Relaxed structures from a DFT study of the gas-phase oxidative addition Mo(CH2CHCH2)Cp(CO) + CH3CH2I → Mo(CH2CHCH2)(C2H5)CpI(CO)

They can include metastable forms and fragments. Learned potentials proposed many of the starting structures.

A free molecule (9 C, 10 H, 1 Mo and 1 O atoms, singlet), relaxed in ωB97X-D3(BJ):
21
pbc="F F F"
Mo -0.53 0.114 0.068
C 0.543 -0.751 1.794
H 0.692 -0.182 2.717
H 1.441 -1.286 1.46
C -0.723 -1.412 1.608
H -1.541 -1.334 2.33
C -0.878 -2.044 0.338
H -0.029 -2.589 -0.091
H -1.862 -2.453 0.07
C 0.729 -0.23 -1.915
H 0.875 -1.207 -2.373
C 1.53 0.346 -0.889
H 2.423 -0.097 -0.451
C 0.996 1.636 -0.574
H 1.428 2.351 0.124
C -0.161 1.841 -1.397
H -0.772 2.741 -1.441
C -0.317 0.679 -2.208
H -1.121 0.508 -2.926
C -1.2 1.321 1.46
O -1.522 2.049 2.296

A free molecule (9 C, 10 H, 1 Mo and 1 O atoms, triplet), relaxed in ωB97X-D3(BJ):
21
pbc="F F F"
Mo 0.384 -0.277 0.037
C -0.769 -0.604 1.899
H -0.255 -0.616 2.867
H -1.652 0.045 1.864
C -0.776 -1.801 1.119
H -0.272 -2.71 1.458
C -1.312 -1.683 -0.2
H -2.228 -1.096 -0.341
H -1.218 -2.54 -0.876
C -0.848 1.499 -0.918
H -1.936 1.474 -0.971
C -0.074 2.043 0.141
H -0.465 2.506 1.047
C 1.301 1.881 -0.185
H 2.146 2.203 0.423
C 1.379 1.232 -1.451
H 2.295 0.979 -1.985
C 0.051 0.99 -1.901
H -0.232 0.515 -2.84
C 1.829 -1.625 0.321
O 2.651 -2.415 0.493

A free molecule (11 C, 15 H, 1 I, 1 Mo and 1 O atoms, singlet), relaxed in ωB97X-D3(BJ):
29
pbc="F F F"
Mo -0.241 0.163 0.073
C 1.992 -0.041 -0.255
H 2.378 0.986 -0.315
H 2.433 -0.493 0.651
C 2.483 -0.815 -1.474
H 3.585 -0.776 -1.545
H 2.201 -1.881 -1.438
H 2.083 -0.39 -2.407
C -2.402 0.202 -0.972
H -3.296 0.286 -0.351
H -2.245 0.984 -1.715
C -1.81 -1.048 -1.106
H -2.23 -1.904 -0.568
C -0.531 -1.16 -1.745
H -0.088 -2.156 -1.817
H -0.315 -0.516 -2.599
C 0.7 1.389 1.835
H 1.755 1.653 1.858
C 0.128 0.168 2.294
H 0.671 -0.626 2.806
C -1.291 0.212 2.057
H -2.022 -0.533 2.365
C -1.566 1.473 1.446
H -2.541 1.858 1.161
C -0.342 2.188 1.322
H -0.226 3.166 0.864
C 0.131 -1.72 0.583
O 0.386 -2.795 0.88
I 0.22 2.127 -1.888

The reactants' complex (11 C, 15 H, 1 I, 1 Mo and 1 O atoms, singlet), relaxed in ωB97X-D3(BJ):
29
pbc="F F F"
Mo -0.646 -0.11 0.009
C -2.015 0.45 -1.723
H -2.963 0.705 -1.236
H -1.719 1.134 -2.524
C -1.658 -0.917 -1.807
H -1.026 -1.302 -2.612
C -2.046 -1.708 -0.678
H -3.046 -1.524 -0.268
H -1.746 -2.76 -0.651
C 0.188 0.546 2.024
H 1.248 0.55 2.27
C -0.569 1.654 1.53
H -0.168 2.632 1.267
C -1.937 1.278 1.461
H -2.757 1.909 1.122
C -2.037 -0.072 1.878
H -2.954 -0.655 1.935
C -0.732 -0.534 2.227
H -0.492 -1.517 2.631
C 0.645 -1.532 -0.274
O 1.414 -2.392 -0.394
C 3.543 0.448 -0.061
H 3.68 1.463 0.342
H 2.885 -0.112 0.619
H 4.523 -0.055 -0.077
C 2.964 0.481 -1.462
H 2.818 -0.523 -1.878
H 3.568 1.077 -2.159
I 1.033 1.387 -1.512
